Relaxed structures from a DFT study of a Si vacancy near the interface of pseudomorphic Si0.75Ge0.25 on Si(001)

They can include metastable forms and reference structures, such as a clean host or a free molecule. Learned potentials proposed many of the starting structures, and made any amorphous part.

A periodic cell (Ge30Si209, charge -1, net moment 1 μB), relaxed in r2SCAN:
239
Lattice="12.174 0 0 0 12.174 0 0 0 32.9198" pbc="T T T"
Si 7.91 0.592 0.68
Si 11.561 1.846 0.687
Si 3.036 3.025 0.703
Si 6.676 4.279 0.68
Ge 10.339 5.468 0.706
Si 1.825 6.676 0.701
Si 5.463 7.915 0.694
Ge 9.115 9.127 0.706
Ge 0.625 10.302 0.685
Si 4.265 11.557 0.707
Ge 0.014 0.021 2.087
Si 3.66 1.211 2.078
Ge 7.309 2.439 2.08
Si 10.969 3.629 2.103
Si 2.409 4.846 2.059
Si 6.105 6.103 2.051
Si 9.75 7.305 2.116
Si 1.231 8.475 2.105
Si 4.856 9.732 2.082
Si 8.472 10.974 2.085
Ge 4.25 5.497 3.442
Si 7.91 6.71 3.439
Si 1.865 0.609 3.471
Si 5.47 1.797 3.464
Si 9.162 3.029 3.478
Si 0.604 4.274 3.462
Si 11.581 7.894 3.478
Si 3.041 9.135 3.469
Si 6.67 10.351 3.462
Ge 10.306 11.567 3.499
Si 6.091 0.004 4.847
Si 3.618 7.323 4.85
Si 7.299 8.519 4.798
Si 10.978 9.712 4.836
Si 2.471 10.976 4.833
Si 9.724 1.246 4.9
Ge 1.216 2.437 4.876
Ge 4.874 3.628 4.883
Ge 8.536 4.88 4.859
Si 0.01 6.08 4.862
Si 7.891 0.647 6.235
Si 1.828 6.689 6.236
Ge 5.486 7.894 6.221
Ge 9.139 9.088 6.214
Ge 0.625 10.373 6.235
Si 4.266 11.621 6.215
Si 11.54 1.831 6.28
Si 3.036 3.055 6.296
Si 6.711 4.26 6.274
Si 10.386 5.471 6.26
Si 3.665 1.234 7.639
Si 7.31 2.449 7.638
Si 10.965 3.659 7.65
Si 2.438 4.886 7.64
Si 6.088 6.062 7.641
Si 9.731 7.258 7.631
Si 1.22 8.507 7.599
Ge 4.894 9.799 7.623
Ge 8.547 10.986 7.631
Si 0.008 0.036 7.659
Si 1.842 0.641 9.012
Si 5.485 1.868 9.006
Si 9.134 3.044 9.014
Si 0.62 4.278 9.017
Si 4.271 5.457 9.011
Si 7.914 6.664 8.993
Ge 11.564 7.927 9.018
Ge 3.017 9.153 9.023
Si 6.724 10.376 9.031
Si 10.384 11.59 9.044
Ge 6.138 0.054 10.417
Si 9.744 1.231 10.394
Si 1.259 2.469 10.382
Si 4.876 3.661 10.414
Si 8.501 4.861 10.375
Si 0.036 6.09 10.403
Ge 3.674 7.281 10.437
Ge 7.329 8.52 10.401
Si 10.966 9.775 10.43
Si 2.393 10.998 10.399
Si 7.975 0.668 11.836
Ge 11.599 1.819 11.777
Si 3.045 3.074 11.788
Si 6.707 4.278 11.78
Ge 10.333 5.53 11.76
Si 1.817 6.69 11.817
Si 5.518 7.889 11.826
Si 9.152 9.179 11.805
Si 0.619 10.357 11.794
Ge 4.238 11.593 11.793
Si 3.616 1.258 13.172
Si 7.359 2.508 13.188
Ge 10.971 3.689 13.21
Si 2.451 4.887 13.184
Si 6.125 6.08 13.193
Si 9.721 7.36 13.173
Si 1.247 8.54 13.154
Ge 4.899 9.726 13.218
Si 8.55 10.993 13.183
Si 0.021 12.153 13.188
Ge 5.486 1.858 14.536
Si 4.283 5.497 14.545
Si 1.836 0.577 14.552
Si 9.132 3.16 14.625
Si 0.649 4.292 14.571
Si 7.939 6.727 14.573
Ge 11.568 7.967 14.556
Si 3.032 9.118 14.579
Si 6.758 10.372 14.586
Si 10.37 11.578 14.553
Si 6.077 0.002 15.925
Ge 9.731 1.256 15.931
Ge 1.242 2.434 15.937
Si 4.901 3.705 15.939
Si 3.679 7.306 15.927
Si 2.412 10.933 15.944
Si 8.602 5.006 16.046
Ge 0.038 6.109 16
Si 7.354 8.541 15.952
Si 10.959 9.796 15.971
Si 7.86 0.649 17.292
Si 11.565 1.861 17.337
Si 3.099 3.064 17.31
Si 6.728 4.32 17.3
Si 1.896 6.738 17.349
Si 5.506 7.934 17.275
Si 4.25 11.556 17.277
Si 9.161 9.164 17.357
Si 0.616 10.29 17.358
Si 10.41 5.684 17.526
Si 3.657 1.211 18.645
Si 4.852 9.733 18.64
Si 8.471 11.01 18.628
Si 7.299 2.474 18.653
Si 10.979 3.706 18.693
Si 2.468 4.873 18.665
Si 6.13 6.133 18.66
Si 12.157 12.164 18.652
Si 1.101 8.416 18.779
Si 9.932 7.642 19.028
Si 1.82 0.591 19.997
Si 5.477 1.827 20.006
Si 9.136 3.05 20.012
Si 0.64 4.288 20.046
Si 4.298 5.49 20.017
Si 7.96 6.754 20.036
Si 3.013 9.089 19.968
Si 6.673 10.341 20.003
Si 10.311 11.529 19.982
Si 10.771 9.444 21.014
Si 0.004 6.237 21.189
Si 2.394 10.902 21.325
Si 9.722 1.193 21.352
Si 1.221 2.42 21.354
Si 4.875 3.65 21.367
Si 8.536 4.887 21.368
Si 3.629 7.295 21.367
Si 7.231 8.516 21.395
Si 6.056 12.161 21.358
Si 0.476 10.166 22.5
Si 10.422 5.5 22.635
Si 7.893 0.589 22.711
Si 11.557 1.794 22.697
Si 3.041 3.025 22.716
Si 6.706 4.254 22.718
Si 1.782 6.647 22.67
Si 5.427 7.895 22.741
Si 9.106 9.098 22.667
Si 4.215 11.535 22.703
Si 12.123 12.05 23.95
Si 10.954 3.652 24.032
Si 9.732 7.274 24.034
Si 1.18 8.484 24.01
Si 8.514 10.927 24.048
Si 3.633 1.188 24.064
Si 7.295 2.418 24.072
Si 2.421 4.852 24.059
Si 6.074 6.069 24.081
Si 4.837 9.728 24.08
Si 1.774 0.537 25.36
Si 5.463 1.8 25.425
Si 9.134 3.03 25.412
Si 0.595 4.236 25.415
Si 4.244 5.454 25.428
Si 7.916 6.674 25.418
Si 11.547 7.89 25.406
Si 2.994 9.114 25.403
Si 6.685 10.323 25.417
Si 10.338 11.533 25.404
Si 1.19 2.383 26.746
Si 9.738 1.196 26.77
Si 4.855 3.627 26.786
Si 8.512 4.846 26.784
Si 12.158 6.066 26.777
Si 3.626 7.29 26.77
Si 7.298 8.499 26.78
Si 10.945 9.714 26.777
Si 2.409 10.935 26.774
Si 6.08 12.15 26.784
Si 7.908 0.59 28.14
Si 11.556 1.806 28.144
Si 3.02 3.005 28.125
Si 6.683 4.237 28.147
Si 10.336 5.457 28.147
Si 1.81 6.678 28.142
Si 5.461 7.894 28.13
Si 9.121 9.115 28.147
Si 0.593 10.329 28.146
Si 4.243 11.545 28.137
Si 3.642 1.199 29.508
Si 7.296 2.413 29.511
Si 10.95 3.635 29.514
Si 2.421 4.843 29.493
Si 6.067 6.068 29.501
Si 9.725 7.285 29.506
Si 1.21 8.506 29.509
Si 4.861 9.719 29.497
Si 8.515 10.945 29.512
Si 12.169 12.158 29.51
Si 1.82 0.594 30.878
Si 5.467 1.812 30.879
Si 9.12 3.025 30.876
Si 0.608 4.248 30.874
Si 4.243 5.459 30.87
Si 7.891 6.684 30.864
Si 11.555 7.895 30.864
Si 3.045 9.111 30.871
Si 6.682 10.337 30.868
Si 10.344 11.56 30.873
Si 1.217 2.425 32.243
Si 4.853 3.641 32.247
Si 8.49 4.856 32.224
Si 0.014 6.085 32.233
Si 3.643 7.288 32.248
Si 7.269 8.505 32.228
Si 10.948 9.724 32.212
Si 2.468 10.948 32.229
Si 6.081 12.16 32.245
Si 9.739 1.208 32.251

A periodic cell (Ge30Si209, charge -1, net moment 1 μB), relaxed in r2SCAN:
239
Lattice="12.174 0 0 0 12.174 0 0 0 32.9198" pbc="T T T"
Si 7.907 0.603 0.678
Si 11.553 1.859 0.682
Si 3.03 3.036 0.703
Si 6.672 4.29 0.682
Ge 10.335 5.479 0.708
Si 1.822 6.688 0.704
Si 5.463 7.93 0.7
Ge 9.114 9.14 0.706
Ge 0.622 10.315 0.684
Si 4.262 11.57 0.707
Ge 0.009 0.032 2.084
Si 3.656 1.22 2.078
Ge 7.308 2.447 2.08
Si 10.965 3.637 2.103
Si 2.404 4.854 2.061
Si 6.103 6.112 2.053
Si 9.748 7.314 2.116
Si 1.227 8.486 2.106
Si 4.854 9.744 2.085
Si 8.47 10.984 2.084
Ge 4.249 5.497 3.442
Si 7.911 6.71 3.439
Si 1.862 0.612 3.47
Si 5.469 1.798 3.464
Si 9.163 3.029 3.48
Si 0.603 4.275 3.463
Si 11.58 7.896 3.478
Si 3.04 9.137 3.469
Si 6.671 10.355 3.463
Ge 10.307 11.569 3.498
Si 6.093 0.005 4.847
Si 3.616 7.32 4.849
Si 7.3 8.518 4.797
Si 10.978 9.711 4.836
Si 2.47 10.976 4.832
Si 9.727 1.244 4.902
Ge 1.215 2.436 4.878
Ge 4.874 3.626 4.884
Ge 8.537 4.878 4.86
Si 0.009 6.078 4.863
Si 7.896 0.638 6.235
Si 1.83 6.68 6.237
Ge 5.487 7.884 6.216
Ge 9.142 9.078 6.213
Ge 0.627 10.364 6.236
Si 4.269 11.614 6.214
Si 11.544 1.821 6.286
Si 3.038 3.046 6.298
Si 6.714 4.249 6.274
Si 10.389 5.461 6.263
Si 3.669 1.223 7.64
Si 7.315 2.436 7.638
Si 2.439 4.875 7.642
Si 6.091 6.051 7.638
Si 9.734 7.247 7.632
Si 1.222 8.496 7.6
Ge 4.895 9.785 7.616
Ge 8.552 10.973 7.63
Si 0.017 0.023 7.665
Si 10.968 3.647 7.656
Si 1.855 0.619 9.02
Si 5.493 1.849 9.006
Si 9.138 3.024 9.02
Si 0.626 4.257 9.024
Si 4.276 5.443 9.008
Si 7.917 6.644 8.991
Ge 11.569 7.908 9.019
Ge 3.023 9.137 9.021
Si 6.727 10.351 9.021
Si 10.391 11.568 9.045
Ge 6.14 0.02 10.406
Si 9.75 1.204 10.396
Si 1.268 2.443 10.389
Si 4.885 3.645 10.406
Si 8.502 4.841 10.378
Si 0.041 6.069 10.407
Ge 3.679 7.265 10.435
Ge 7.333 8.496 10.397
Si 10.973 9.753 10.433
Si 2.41 10.973 10.411
Si 7.974 0.617 11.824
Ge 11.606 1.783 11.783
Si 3.066 3.048 11.783
Si 6.707 4.257 11.785
Ge 10.337 5.501 11.761
Si 1.827 6.666 11.816
Si 5.524 7.865 11.824
Si 9.158 9.145 11.803
Si 0.63 10.328 11.796
Ge 4.264 11.554 11.81
Si 3.638 1.23 13.169
Si 7.347 2.454 13.155
Ge 10.979 3.655 13.207
Si 2.469 4.86 13.176
Si 6.119 6.063 13.201
Si 9.726 7.328 13.176
Si 1.261 8.513 13.159
Ge 4.938 9.685 13.249
Si 8.555 10.948 13.187
Si 0.028 12.112 13.199
Si 1.854 0.562 14.537
Ge 5.503 1.819 14.548
Si 9.119 3.07 14.575
Si 0.668 4.264 14.555
Si 4.275 5.484 14.562
Si 7.941 6.696 14.576
Ge 11.579 7.931 14.554
Si 3.048 9.095 14.586
Si 6.81 10.31 14.639
Si 10.374 11.51 14.561
Ge 9.732 1.192 15.915
Ge 1.247 2.409 15.926
Si 4.888 3.675 15.936
Si 2.453 10.935 15.926
Si 6.117 12.138 15.944
Si 8.546 4.889 15.957
Ge 0.05 6.068 15.984
Si 3.661 7.294 15.962
Si 7.441 8.477 16.043
Si 10.985 9.738 15.999
Si 7.913 0.554 17.325
Si 11.574 1.782 17.301
Si 3.082 3.065 17.309
Si 6.714 4.26 17.296
Si 5.518 7.913 17.293
Si 0.657 10.324 17.325
Si 4.275 11.555 17.279
Si 10.363 5.454 17.365
Si 1.841 6.78 17.397
Si 9.317 9 17.504
Si 3.664 1.217 18.642
Si 7.309 2.413 18.65
Si 10.954 3.585 18.635
Si 4.885 9.741 18.647
Si 2.432 4.888 18.657
Si 6.117 6.088 18.659
Si 8.571 10.911 18.687
Si 0.009 12.153 18.652
Si 1.081 8.549 18.806
Si 10.048 7.134 19.013
Si 1.823 0.634 19.998
Si 5.477 1.825 20.011
Si 9.121 3.03 20.015
Si 0.562 4.295 19.979
Si 4.263 5.497 20.011
Si 7.952 6.673 20.036
Si 3.023 9.166 19.968
Si 6.71 10.335 20.011
Si 10.381 11.543 20.043
Si 11.844 6.246 20.996
Si 11.056 9.622 21.206
Si 1.184 2.466 21.347
Si 3.599 7.339 21.331
Si 9.733 1.207 21.364
Si 4.837 3.654 21.36
Si 8.454 4.831 21.39
Si 7.307 8.509 21.371
Si 2.432 10.978 21.359
Si 6.089 12.169 21.362
Si 1.613 6.779 22.496
Si 9.196 9.141 22.64
Si 7.908 0.604 22.723
Si 11.546 1.844 22.713
Si 2.997 3.072 22.704
Si 6.64 4.241 22.74
Si 10.309 5.5 22.654
Si 5.441 7.921 22.703
Si 0.564 10.374 22.668
Si 4.249 11.588 22.715
Si 2.315 4.955 23.949
Si 10.936 3.686 24.041
Si 9.713 7.316 24.037
Si 1.17 8.542 24.011
Si 8.53 10.935 24.046
Si 12.157 0.013 24.058
Si 3.626 1.244 24.068
Si 7.279 2.425 24.085
Si 6.046 6.099 24.067
Si 4.85 9.751 24.068
Si 1.802 0.625 25.424
Si 5.448 1.834 25.437
Si 9.113 3.065 25.416
Si 0.58 4.292 25.403
Si 4.17 5.514 25.363
Si 7.89 6.71 25.412
Si 11.538 7.925 25.403
Si 3.004 9.132 25.394
Si 6.689 10.353 25.415
Si 10.333 11.577 25.421
Si 4.813 3.686 26.75
Si 6.066 0.002 26.785
Si 9.723 1.234 26.78
Si 1.197 2.462 26.772
Si 8.495 4.885 26.779
Si 12.147 6.108 26.78
Si 3.617 7.32 26.77
Si 7.286 8.53 26.783
Si 10.939 9.747 26.78
Si 2.41 10.961 26.771
Si 7.891 0.623 28.142
Si 11.55 1.846 28.143
Si 3.02 3.06 28.143
Si 6.651 4.28 28.124
Si 10.323 5.488 28.144
Si 1.802 6.71 28.144
Si 5.453 7.917 28.133
Si 9.113 9.142 28.146
Si 0.591 10.356 28.143
Si 4.237 11.565 28.142
Si 12.165 0.015 29.503
Si 3.634 1.228 29.504
Si 7.27 2.45 29.497
Si 10.938 3.667 29.515
Si 2.418 4.886 29.51
Si 6.058 6.096 29.505
Si 9.718 7.313 29.508
Si 1.205 8.535 29.512
Si 4.854 9.74 29.502
Si 8.507 10.972 29.509
Si 1.815 0.618 30.875
Si 5.457 1.834 30.879
Si 9.102 3.051 30.867
Si 0.599 4.273 30.877
Si 4.241 5.488 30.883
Si 7.886 6.704 30.866
Si 11.55 7.916 30.865
Si 3.04 9.131 30.876
Si 6.678 10.356 30.869
Si 10.339 11.583 30.867
Si 6.076 0.005 32.243
Si 9.728 1.229 32.241
Si 1.209 2.445 32.242
Si 8.483 4.875 32.225
Si 0.008 6.105 32.237
Si 7.265 8.523 32.23
Si 10.944 9.746 32.21
Si 2.463 10.969 32.228
Si 4.846 3.659 32.25
Si 3.64 7.311 32.258

A periodic cell (Ge30Si209, charge -1, net moment 1 μB), relaxed in r2SCAN:
239
Lattice="12.174 0 0 0 12.174 0 0 0 32.9198" pbc="T T T"
Si 7.917 0.607 0.68
Si 11.566 1.861 0.687
Si 3.043 3.04 0.703
Si 6.684 4.295 0.682
Ge 10.347 5.483 0.709
Si 1.835 6.692 0.702
Si 5.476 7.936 0.694
Ge 9.126 9.143 0.705
Ge 0.634 10.317 0.683
Si 4.274 11.573 0.705
Ge 0.013 0.03 2.085
Si 3.66 1.22 2.078
Ge 7.309 2.449 2.08
Si 10.968 3.638 2.105
Si 2.409 4.856 2.059
Si 6.107 6.116 2.051
Si 9.75 7.315 2.117
Si 1.231 8.485 2.105
Si 4.858 9.744 2.083
Si 8.472 10.983 2.085
Ge 4.251 5.499 3.44
Si 7.911 6.711 3.44
Si 1.864 0.611 3.469
Si 5.47 1.799 3.464
Si 9.161 3.031 3.48
Si 0.604 4.276 3.462
Si 11.581 7.896 3.478
Si 3.041 9.136 3.467
Si 6.671 10.353 3.464
Ge 10.307 11.569 3.498
Si 6.085 0.001 4.846
Si 3.61 7.317 4.848
Si 7.291 8.514 4.8
Si 10.969 9.708 4.836
Si 2.464 10.972 4.83
Si 9.716 1.242 4.9
Ge 1.208 2.433 4.876
Ge 4.867 3.625 4.884
Ge 8.528 4.876 4.862
Si 0.001 6.076 4.863
Si 7.884 0.635 6.236
Si 1.82 6.676 6.236
Ge 5.475 7.876 6.221
Ge 9.131 9.076 6.214
Ge 0.617 10.361 6.232
Si 4.259 11.608 6.213
Si 11.531 1.821 6.28
Si 3.029 3.043 6.296
Si 6.703 4.246 6.277
Si 10.378 5.46 6.263
Si 3.651 1.215 7.637
Si 7.297 2.43 7.64
Si 2.422 4.867 7.641
Si 6.07 6.041 7.647
Si 9.713 7.242 7.634
Si 1.202 8.49 7.596
Ge 4.875 9.777 7.617
Ge 8.53 10.968 7.631
Si 12.168 0.02 7.654
Si 10.951 3.643 7.655
Si 1.826 0.617 9.008
Si 5.471 1.839 9.007
Si 9.12 3.019 9.019
Si 0.606 4.252 9.022
Si 4.25 5.425 9.018
Si 7.895 6.639 8.997
Ge 11.548 7.903 9.018
Ge 2.999 9.129 9.018
Si 6.703 10.344 9.025
Si 10.371 11.564 9.039
Ge 6.11 0.011 10.41
Si 9.728 1.197 10.391
Si 1.241 2.434 10.386
Si 4.848 3.618 10.42
Si 8.475 4.832 10.38
Si 0.014 6.062 10.405
Ge 3.646 7.253 10.433
Ge 7.301 8.492 10.405
Si 10.943 9.747 10.429
Si 2.366 10.97 10.394
Si 7.953 0.609 11.818
Ge 11.583 1.775 11.779
Si 3.023 3.015 11.807
Si 6.674 4.241 11.781
Ge 10.31 5.493 11.761
Si 1.795 6.654 11.818
Si 5.481 7.859 11.825
Si 9.131 9.142 11.804
Si 0.596 10.32 11.793
Ge 4.205 11.557 11.79
Si 3.577 1.187 13.208
Si 7.32 2.437 13.152
Ge 10.946 3.641 13.203
Si 2.429 4.842 13.179
Si 6.079 6.047 13.191
Si 9.691 7.321 13.172
Si 1.217 8.501 13.156
Ge 4.853 9.695 13.219
Si 8.527 10.947 13.19
Si 12.17 12.103 13.198
Ge 5.468 1.802 14.536
Si 1.792 0.487 14.604
Si 9.087 3.069 14.573
Si 0.632 4.237 14.558
Si 4.24 5.462 14.56
Si 7.895 6.688 14.555
Ge 11.542 7.921 14.557
Si 2.989 9.079 14.596
Si 6.715 10.338 14.572
Si 10.353 11.52 14.569
Ge 9.707 1.204 15.93
Ge 1.217 2.382 15.939
Si 4.881 3.656 15.923
Si 7.295 8.509 15.927
Si 6.057 12.128 15.941
Si 8.533 4.899 15.952
Ge 0.006 6.046 15.979
Si 3.621 7.275 15.951
Si 10.926 9.729 15.997
Si 2.345 10.826 16.038
Si 7.857 0.584 17.315
Si 11.549 1.795 17.338
Si 3.096 2.998 17.288
Si 6.699 4.272 17.284
Si 5.462 7.901 17.275
Si 9.099 9.091 17.326
Si 4.223 11.51 17.294
Si 10.316 5.536 17.381
Si 1.838 6.667 17.381
Si 0.525 10.144 17.503
Si 7.301 2.442 18.647
Si 2.487 4.805 18.636
Si 6.1 6.098 18.643
Si 3.659 1.179 18.651
Si 10.963 3.661 18.659
Si 4.826 9.699 18.657
Si 8.492 10.944 18.658
Si 12.141 12.119 18.687
Si 9.858 7.416 18.791
Si 1.043 8.197 19.018
Si 1.815 0.604 20.004
Si 5.481 1.824 20.006
Si 9.131 3.06 20.006
Si 0.638 4.3 19.983
Si 4.284 5.483 20.008
Si 7.938 6.743 19.969
Si 3.001 9.083 20.038
Si 6.661 10.335 20.013
Si 10.312 11.535 20.046
Si 0.176 6.391 21.006
Si 10.946 9.585 21.189
Si 1.228 2.459 21.349
Si 8.559 4.928 21.326
Si 6.083 0.001 21.365
Si 9.731 1.23 21.357
Si 4.902 3.664 21.36
Si 3.72 7.312 21.393
Si 7.321 8.533 21.371
Si 2.417 10.946 21.368
Si 10.477 5.662 22.5
Si 0.53 10.327 22.633
Si 7.912 0.627 22.72
Si 11.57 1.858 22.698
Si 3.06 3.063 22.707
Si 6.74 4.293 22.706
Si 1.842 6.732 22.662
Si 5.523 7.931 22.742
Si 9.169 9.181 22.673
Si 4.25 11.575 22.715
Si 11.003 3.777 23.949
Si 12.172 0.001 24.033
Si 2.437 4.901 24.041
Si 9.772 7.343 24.011
Si 1.219 8.553 24.033
Si 3.659 1.235 24.071
Si 7.321 2.465 24.066
Si 6.116 6.1 24.082
Si 4.879 9.759 24.08
Si 8.532 10.975 24.064
Si 1.819 0.623 25.41
Si 5.49 1.851 25.425
Si 9.18 3.116 25.362
Si 0.615 4.297 25.401
Si 4.266 5.503 25.414
Si 7.96 6.713 25.405
Si 11.579 7.938 25.406
Si 3.037 9.153 25.416
Si 6.708 10.371 25.43
Si 10.358 11.593 25.418
Si 6.096 0.024 26.788
Si 9.765 1.273 26.75
Si 1.216 2.46 26.766
Si 4.871 3.676 26.781
Si 8.543 4.891 26.777
Si 0.008 6.114 26.777
Si 3.656 7.328 26.776
Si 7.329 8.536 26.773
Si 10.969 9.761 26.777
Si 2.44 10.98 26.781
Si 7.933 0.649 28.125
Si 11.576 1.854 28.144
Si 3.045 3.064 28.139
Si 6.705 4.279 28.136
Si 10.361 5.495 28.147
Si 1.834 6.715 28.144
Si 5.493 7.926 28.13
Si 9.145 9.153 28.145
Si 0.618 10.367 28.145
Si 4.266 11.587 28.147
Si 0.01 0.021 29.505
Si 3.653 1.24 29.511
Si 7.307 2.454 29.508
Si 10.965 3.672 29.52
Si 2.441 4.888 29.507
Si 6.088 6.101 29.502
Si 9.743 7.319 29.506
Si 1.228 8.541 29.51
Si 4.883 9.751 29.496
Si 8.535 10.989 29.497
Si 1.832 0.624 30.878
Si 5.48 1.843 30.879
Si 9.131 3.055 30.876
Si 0.623 4.277 30.879
Si 4.264 5.492 30.878
Si 7.91 6.711 30.866
Si 11.572 7.922 30.864
Si 3.064 9.138 30.869
Si 6.703 10.37 30.861
Si 10.359 11.59 30.868
Si 6.09 0.01 32.242
Si 9.745 1.231 32.248
Si 1.223 2.448 32.246
Si 4.862 3.665 32.25
Si 8.499 4.88 32.227
Si 0.023 6.109 32.237
Si 7.282 8.532 32.224
Si 10.957 9.748 32.209
Si 2.478 10.971 32.226
Si 3.655 7.314 32.252

A periodic cell (Ge30Si209, charge -1, net moment 1 μB), relaxed in r2SCAN:
239
Lattice="12.174 0 0 0 12.174 0 0 0 32.9198" pbc="T T T"
Si 7.916 0.6 0.686
Si 11.565 1.854 0.691
Si 3.039 3.033 0.708
Si 6.682 4.287 0.688
Ge 10.345 5.476 0.712
Si 1.831 6.685 0.707
Si 5.471 7.926 0.704
Ge 9.122 9.136 0.711
Ge 0.63 10.31 0.688
Si 4.27 11.566 0.713
Ge 0.013 0.026 2.088
Si 3.66 1.216 2.081
Ge 7.31 2.444 2.083
Si 10.969 3.634 2.106
Si 2.408 4.851 2.062
Si 6.107 6.109 2.056
Si 9.751 7.31 2.119
Si 1.231 8.481 2.108
Si 4.858 9.739 2.087
Si 8.473 10.979 2.088
Ge 4.25 5.497 3.441
Si 7.912 6.711 3.44
Si 1.863 0.611 3.47
Si 5.47 1.798 3.464
Si 9.163 3.03 3.479
Si 0.603 4.276 3.462
Si 11.581 7.896 3.478
Si 3.04 9.136 3.468
Si 6.671 10.353 3.464
Ge 10.307 11.569 3.499
Si 6.088 0.003 4.845
Si 3.612 7.319 4.846
Si 7.295 8.517 4.796
Si 10.973 9.71 4.834
Si 2.465 10.974 4.83
Si 9.72 1.244 4.898
Ge 1.21 2.435 4.874
Ge 4.869 3.627 4.881
Ge 8.532 4.879 4.859
Si 0.004 6.078 4.861
Si 7.887 0.64 6.231
Si 1.822 6.683 6.232
Ge 5.479 7.884 6.212
Ge 9.135 9.081 6.21
Ge 0.619 10.368 6.23
Si 4.261 11.615 6.208
Si 11.534 1.827 6.277
Si 3.03 3.05 6.29
Si 6.706 4.253 6.27
Si 10.381 5.466 6.259
Si 3.655 1.225 7.629
Si 7.302 2.439 7.63
Si 10.957 3.651 7.648
Si 2.428 4.878 7.633
Si 6.079 6.053 7.635
Si 9.721 7.25 7.628
Si 1.208 8.499 7.593
Ge 4.88 9.785 7.609
Ge 8.537 10.976 7.624
Si 12.172 0.028 7.651
Si 1.832 0.63 9
Si 5.475 1.853 8.993
Si 9.124 3.032 9.008
Si 0.612 4.266 9.012
Si 4.26 5.445 9
Si 7.902 6.65 8.987
Ge 11.554 7.915 9.013
Ge 3.005 9.143 9.011
Si 6.708 10.354 9.012
Si 10.375 11.576 9.034
Ge 6.114 0.025 10.39
Si 9.731 1.213 10.381
Si 1.251 2.453 10.373
Si 4.864 3.644 10.396
Si 8.483 4.845 10.369
Si 0.023 6.076 10.397
Ge 3.656 7.268 10.421
Ge 7.312 8.504 10.39
Si 10.951 9.762 10.422
Si 2.376 10.986 10.386
Si 7.949 0.627 11.801
Ge 11.589 1.798 11.761
Si 3.042 3.052 11.776
Si 6.683 4.258 11.769
Ge 10.318 5.508 11.75
Si 1.806 6.673 11.806
Si 5.494 7.874 11.809
Si 9.135 9.16 11.792
Si 0.606 10.341 11.783
Ge 4.217 11.577 11.777
Si 7.318 2.453 13.141
Si 1.233 8.523 13.142
Si 3.605 1.235 13.168
Ge 10.955 3.66 13.193
Si 2.444 4.864 13.165
Si 6.087 6.064 13.177
Si 9.697 7.338 13.157
Ge 4.871 9.71 13.2
Si 8.528 10.971 13.169
Si 0.008 12.134 13.178
Si 1.822 0.561 14.544
Ge 5.473 1.829 14.542
Si 0.645 4.261 14.542
Si 7.903 6.704 14.543
Ge 11.551 7.943 14.532
Si 10.354 11.552 14.537
Si 9.09 3.073 14.552
Si 4.252 5.485 14.551
Si 3.012 9.103 14.574
Si 6.726 10.357 14.562
Ge 9.719 1.222 15.924
Ge 1.227 2.415 15.931
Si 4.869 3.683 15.934
Si 8.518 4.893 15.923
Si 3.631 7.296 15.942
Si 7.309 8.524 15.919
Si 10.948 9.771 15.947
Si 2.408 10.923 15.938
Si 6.079 12.149 15.937
Ge 0.025 6.074 15.954
Si 7.88 0.589 17.315
Si 11.557 1.828 17.331
Si 3.071 3.06 17.312
Si 6.699 4.278 17.288
Si 10.329 5.481 17.317
Si 5.475 7.919 17.277
Si 9.134 9.12 17.297
Si 0.598 10.303 17.34
Si 4.242 11.548 17.283
Si 1.826 6.744 17.371
Si 3.654 1.213 18.649
Si 7.301 2.441 18.648
Si 10.958 3.664 18.671
Si 2.431 4.879 18.666
Si 6.093 6.101 18.65
Si 9.764 7.319 18.661
Si 4.84 9.727 18.653
Si 8.52 10.941 18.662
Si 12.165 12.159 18.659
Si 1.061 8.477 18.792
Si 1.819 0.62 20.008
Si 5.479 1.826 20.011
Si 9.132 3.031 20.014
Si 0.588 4.341 20.034
Si 4.263 5.491 20.014
Si 7.937 6.705 20.002
Si 2.989 9.121 19.997
Si 6.683 10.332 20.007
Si 10.369 11.489 20.029
Si 12.14 6.284 21.247
Si 11.034 9.566 21.249
Si 9.75 1.183 21.354
Si 1.208 2.469 21.351
Si 4.874 3.659 21.366
Si 8.538 4.874 21.364
Si 3.646 7.319 21.371
Si 7.318 8.518 21.372
Si 2.432 10.959 21.365
Si 6.092 12.168 21.364
Si 7.924 0.597 22.719
Si 11.568 1.828 22.712
Si 3.039 3.055 22.717
Si 6.708 4.263 22.72
Si 10.397 5.519 22.667
Si 1.791 6.705 22.687
Si 5.483 7.915 22.721
Si 9.19 9.121 22.674
Si 0.583 10.323 22.681
Si 4.26 11.568 22.72
Si 10.962 3.676 24.049
Si 3.651 1.224 24.075
Si 7.313 2.431 24.075
Si 2.425 4.889 24.063
Si 6.09 6.088 24.081
Si 9.744 7.302 24.064
Si 1.223 8.527 24.069
Si 4.875 9.741 24.08
Si 8.544 10.935 24.059
Si 0.001 12.16 24.056
Si 1.822 0.607 25.427
Si 5.482 1.827 25.433
Si 9.142 3.051 25.424
Si 0.608 4.266 25.427
Si 4.256 5.481 25.43
Si 7.923 6.696 25.433
Si 11.568 7.915 25.428
Si 3.044 9.134 25.434
Si 6.711 10.345 25.428
Si 10.354 11.565 25.43
Si 9.745 1.222 26.791
Si 1.217 2.438 26.789
Si 4.87 3.654 26.793
Si 8.523 4.867 26.795
Si 0 6.09 26.795
Si 3.654 7.307 26.794
Si 7.311 8.52 26.795
Si 10.961 9.739 26.795
Si 2.438 10.961 26.795
Si 6.093 12.172 26.791
Si 7.915 0.612 28.154
Si 11.569 1.831 28.158
Si 3.045 3.045 28.154
Si 6.695 4.259 28.157
Si 10.348 5.476 28.157
Si 1.828 6.699 28.156
Si 5.482 7.911 28.152
Si 9.135 9.134 28.159
Si 0.613 10.35 28.156
Si 4.264 11.568 28.157
Si 0.007 0.003 29.518
Si 3.655 1.222 29.522
Si 7.301 2.432 29.522
Si 10.958 3.654 29.527
Si 2.438 4.873 29.517
Si 6.082 6.085 29.518
Si 9.736 7.302 29.517
Si 1.223 8.525 29.52
Si 4.875 9.736 29.513
Si 8.524 10.962 29.521
Si 1.83 0.61 30.886
Si 5.476 1.828 30.893
Si 9.127 3.04 30.885
Si 0.618 4.265 30.884
Si 4.258 5.48 30.89
Si 7.905 6.697 30.877
Si 11.566 7.909 30.872
Si 3.056 9.126 30.882
Si 6.694 10.351 30.88
Si 10.353 11.575 30.878
Si 8.497 4.867 32.234
Si 0.02 6.098 32.241
Si 7.277 8.517 32.237
Si 10.954 9.736 32.216
Si 2.474 10.961 32.236
Si 9.744 1.219 32.255
Si 1.221 2.438 32.25
Si 4.859 3.654 32.259
Si 3.651 7.305 32.261
Si 6.087 12.172 32.254
